Relaxed surfaces of CeTh7O16 (Fm-3m)

Miller indices refer to the conventional cell with roughly a = 11.2 Å. A slab's termination, or an adsorbate's site, needn't be the most stable one. Unless it was free, the lattice is the bulk crystal's, which may come from another functional.

A (111) slab (2 Ce, 32 O and 14 Th atoms), relaxed in r2SCAN with the first 16 atoms held:
48
Lattice="7.8957 0 0 -3.9478 6.8378 0 0 0 26.9209" pbc="T T F"
O 3.943 2.276 6.649
O -0.004 2.226 6.68
O -2.019 5.719 6.681
O 2.008 5.716 6.681
Th 3.945 0.005 7.414
Th 1.979 3.413 7.414
Th 5.912 3.412 7.414
Ce 3.946 6.837 7.448
O 1.977 1.141 8.232
O 5.915 1.141 8.232
O -0.002 4.557 8.213
O 3.946 4.551 8.232
O 0 0 9.775
O 3.948 0.003 9.796
O 1.977 3.417 9.796
O 5.919 3.417 9.796
Th 1.976 1.141 10.616
Th 5.919 1.14 10.616
Th 0 4.558 10.61
Th 3.947 4.556 10.616
O 0 2.277 11.417
O 3.948 2.279 11.441
O -1.976 5.699 11.417
O 1.976 5.699 11.417
O 1.994 1.151 13.049
O 5.901 1.151 13.049
O 3.948 4.535 13.049
O 0 4.559 13.04
Th 0 2.279 13.843
Ce 3.948 2.279 13.844
Th -1.975 5.699 13.843
Th 1.975 5.699 13.843
O 0 0 14.665
O 3.948 0.017 14.661
O 1.988 3.411 14.661
O 5.907 3.411 14.661
O 0 2.277 16.213
O 3.948 2.28 16.172
O -1.976 5.7 16.213
O 1.977 5.7 16.213
Th 0 0 17.041
Th 3.948 0.004 17.025
Th 1.977 3.417 17.026
Th 5.918 3.417 17.025
O 1.98 1.143 17.796
O 5.917 1.143 17.797
O 0.001 4.559 17.786
O 3.948 4.553 17.796

A (111) slab with H2O added as an adsorbate (2 Ce, 2 H, 33 O and 14 Th atoms), relaxed in r2SCAN with the first 16 atoms held:
51
Lattice="7.8957 0 0 -3.9478 6.8378 0 0 0 26.9209" pbc="T T F"
O 3.943 2.276 6.649
O -0.004 2.226 6.68
O -2.019 5.719 6.681
O 2.008 5.716 6.681
Th 3.945 0.005 7.414
Th 1.979 3.413 7.414
Th 5.912 3.412 7.414
Ce 3.946 6.837 7.448
O 1.977 1.141 8.232
O 5.915 1.141 8.232
O -0.002 4.557 8.213
O 3.946 4.551 8.232
O 0 0 9.775
O 3.948 0.003 9.796
O 1.977 3.417 9.796
O 5.919 3.417 9.796
Th 1.985 1.147 10.616
Th 5.927 1.147 10.615
Th 0.008 4.566 10.614
Th 3.956 4.564 10.615
O 0.017 2.288 11.42
O 3.964 2.295 11.435
O -1.963 5.715 11.421
O 1.997 5.716 11.423
O 0.019 4.577 13.035
O 2.023 1.169 13.053
O 5.908 1.171 13.052
O 3.967 4.541 13.056
Th 0.025 2.299 13.842
Ce 3.975 2.302 13.84
Th -1.954 5.72 13.851
Th 2.006 5.722 13.85
O 0.034 0.038 14.646
O 3.977 0.022 14.68
O -1.94 3.444 14.661
O 2.006 3.441 14.662
O 3.992 2.318 16.142
O 0.027 2.296 16.23
O -1.978 5.719 16.24
O 2.049 5.731 16.234
Th 3.99 0.038 17.022
Th -1.938 3.445 17.029
Th 2.021 3.445 17.018
Th 0.046 0.072 17.081
O 2.062 1.209 17.764
O 5.941 1.202 17.806
O 0.063 4.613 17.786
O 3.996 4.501 17.89
H 3.855 5.432 19.319
O 3.894 6.361 19.685
H 3.032 6.564 20.063

A (111) slab with H2O added as an adsorbate (2 Ce, 2 H, 33 O and 14 Th atoms), relaxed in r2SCAN with the first 16 atoms held:
51
Lattice="7.8957 0 0 -3.9478 6.8378 0 0 0 26.9209" pbc="T T F"
O 3.943 2.276 6.649
O -0.004 2.226 6.68
O -2.019 5.719 6.681
O 2.008 5.716 6.681
Th 3.945 0.005 7.414
Th 1.979 3.413 7.414
Th 5.912 3.412 7.414
Ce 3.946 6.837 7.448
O 1.977 1.141 8.232
O 5.915 1.141 8.232
O -0.002 4.557 8.213
O 3.946 4.551 8.232
O 0 0 9.775
O 3.948 0.003 9.796
O 1.977 3.417 9.796
O 5.919 3.417 9.796
Th 1.984 1.148 10.615
Th 5.928 1.149 10.616
Th 0.008 4.566 10.609
Th 3.957 4.562 10.619
O 0.018 2.292 11.414
O 3.962 2.29 11.443
O -1.957 5.716 11.421
O 1.992 5.715 11.423
O 3.971 4.547 13.049
O 0.015 4.569 13.042
O 2.005 1.167 13.056
O 5.925 1.176 13.05
Th 0.026 2.302 13.841
Th 1.998 5.721 13.842
Ce 3.97 2.294 13.853
Th -1.944 5.725 13.851
O 3.988 0.046 14.646
O 0.029 0.02 14.667
O -1.965 3.444 14.678
O 2.027 3.442 14.661
O 0.049 2.312 16.196
O 3.959 2.286 16.201
O 1.999 5.726 16.226
O -1.922 5.758 16.234
Th 0.036 0.042 17.036
Th -1.936 3.453 17.024
Th 2.012 3.454 17.03
Th 4.021 0.025 17.067
O 6.002 1.201 17.765
O 0.052 4.578 17.799
O 4.011 4.605 17.799
O 1.954 1.227 17.89
H 2.698 0.649 19.326
O 3.524 0.225 19.691
H -0.675 6.209 20.06

A (111) slab with H2O added as an adsorbate (2 Ce, 2 H, 33 O and 14 Th atoms), relaxed in r2SCAN with the first 16 atoms held:
51
Lattice="7.8957 0 0 -3.9478 6.8378 0 0 0 26.9209" pbc="T T F"
O 1.985 1.148 6.649
O 5.922 1.148 6.649
O 3.953 4.557 6.649
O 0.006 4.563 6.662
Th 0.002 0.002 7.405
Th 3.95 0.007 7.42
Th 1.98 3.419 7.42
Th 5.92 3.418 7.42
O 0.001 2.278 8.227
O -1.975 5.701 8.226
O 1.978 5.702 8.227
O 3.95 2.281 8.266
O 0 0 9.792
O 3.948 0.021 9.796
O 1.992 3.408 9.796
O 5.904 3.408 9.796
Th -0.004 2.274 10.608
Ce 3.941 2.275 10.609
Th -1.98 5.693 10.607
Th 1.969 5.692 10.606
O 1.977 1.135 11.406
O 5.892 1.139 11.406
O -0.015 4.548 11.399
O 3.938 4.527 11.406
O -0.007 2.282 13.032
O 3.932 2.273 13.005
O -1.982 5.682 13.039
O 1.956 5.676 13.032
Th 1.952 1.115 13.843
Th 5.895 1.122 13.827
Th -0.018 4.54 13.838
Th 3.931 4.546 13.843
O 3.905 6.829 14.633
O 1.971 3.377 14.691
O 5.884 3.383 14.673
O -0.029 6.825 14.663
O 1.914 1.051 16.247
O 5.908 1.081 16.224
O -0.019 4.535 16.189
O 3.941 4.6 16.238
Ce 7.794 0.022 17.017
Th 1.948 3.384 17.034
Th 5.894 3.391 17.038
Th -0.037 6.787 17.047
O -0.056 2.228 17.721
O 3.891 2.248 17.777
O 1.927 5.657 17.789
O -1.879 5.564 17.914
H -2.809 5.998 19.149
O -3.58 6.529 19.529
H 3.675 5.918 19.902

A (111) slab with H2O added as an adsorbate (2 Ce, 2 H, 33 O and 14 Th atoms), relaxed in r2SCAN with the first 16 atoms held:
51
Lattice="7.8957 0 0 -3.9478 6.8378 0 0 0 26.9209" pbc="T T F"
O 1.985 1.148 6.649
O 5.922 1.148 6.649
O 3.953 4.557 6.649
O 0.006 4.563 6.662
Th 0.002 0.002 7.405
Th 3.95 0.007 7.42
Th 1.98 3.419 7.42
Th 5.92 3.418 7.42
O 0.001 2.278 8.227
O -1.975 5.701 8.226
O 1.978 5.702 8.227
O 3.95 2.281 8.266
O 0 0 9.792
O 3.948 0.021 9.796
O 1.992 3.408 9.796
O 5.904 3.408 9.796
Th 0.001 2.279 10.606
Ce 3.949 2.275 10.602
Th -1.97 5.701 10.615
Th 1.971 5.7 10.605
O 1.991 1.159 11.408
O 5.904 1.154 11.389
O 3.944 4.533 11.405
O 0.005 4.551 11.413
O -0.01 2.272 13.044
O 3.958 2.256 13.012
O -1.958 5.708 13.023
O 1.958 5.719 13.027
Th 5.923 1.144 13.827
Th 3.939 4.547 13.809
Th 1.969 1.155 13.852
Th 0.012 4.548 13.858
O 1.986 3.429 14.609
O 3.961 6.805 14.644
O -1.981 3.45 14.652
O -0.021 6.828 14.727
O 5.982 1.18 16.159
O 3.935 4.542 16.221
O 1.89 1.192 16.269
O 0.02 4.482 16.297
Th 3.952 0.015 17.043
Th 5.881 3.432 17.013
Ce 3.938 6.769 16.959
Th 2.04 3.456 17.152
O 4.018 2.239 17.739
O -2.024 5.717 17.735
O 2.056 5.818 17.695
O -0.257 2.088 18.07
H 0.237 2.38 18.875
O 1.568 3.308 19.362
H 1.881 3.599 20.218

A (111) slab with H2O added as an adsorbate (2 Ce, 2 H, 33 O and 14 Th atoms), relaxed in r2SCAN with the first 16 atoms held:
51
Lattice="7.8957 0 0 -3.9478 6.8378 0 0 0 26.9209" pbc="T T F"
O 1.985 1.148 6.649
O 5.922 1.148 6.649
O 3.953 4.557 6.649
O 0.006 4.563 6.662
Th 0.002 0.002 7.405
Th 3.95 0.007 7.42
Th 1.98 3.419 7.42
Th 5.92 3.418 7.42
O 0.001 2.278 8.227
O -1.975 5.701 8.226
O 1.978 5.702 8.227
O 3.95 2.281 8.266
O 0 0 9.792
O 3.948 0.021 9.796
O 1.992 3.408 9.796
O 5.904 3.408 9.796
Th 0.001 2.279 10.606
Ce 3.949 2.279 10.603
Th -1.973 5.7 10.61
Th 1.974 5.699 10.607
O 1.995 1.155 11.404
O 5.901 1.154 11.395
O 3.947 4.533 11.404
O 0.002 4.556 11.411
O -0.004 2.273 13.036
O 3.953 2.271 13.02
O -1.973 5.703 13.028
O 1.973 5.709 13.03
Th 1.973 1.147 13.842
Th 5.919 1.142 13.83
Th 0.004 4.553 13.849
Th 3.948 4.555 13.83
O 1.977 3.431 14.646
O -1.967 3.433 14.666
O -3.942 6.83 14.668
O -0.014 6.821 14.685
O 1.965 1.178 16.227
O 5.91 1.155 16.178
O 3.946 4.534 16.219
O 0.016 4.522 16.269
Th 3.945 0.008 17.031
Th 5.913 3.406 17.037
Ce 3.936 6.833 16.99
Th 2.018 3.442 17.07
O 2.037 5.763 17.731
O 3.975 2.262 17.816
O -2.012 5.732 17.762
O -0.089 2.153 17.86
H 0.757 2.526 19.259
O 1.502 3.068 19.65
H 2.118 2.466 20.074
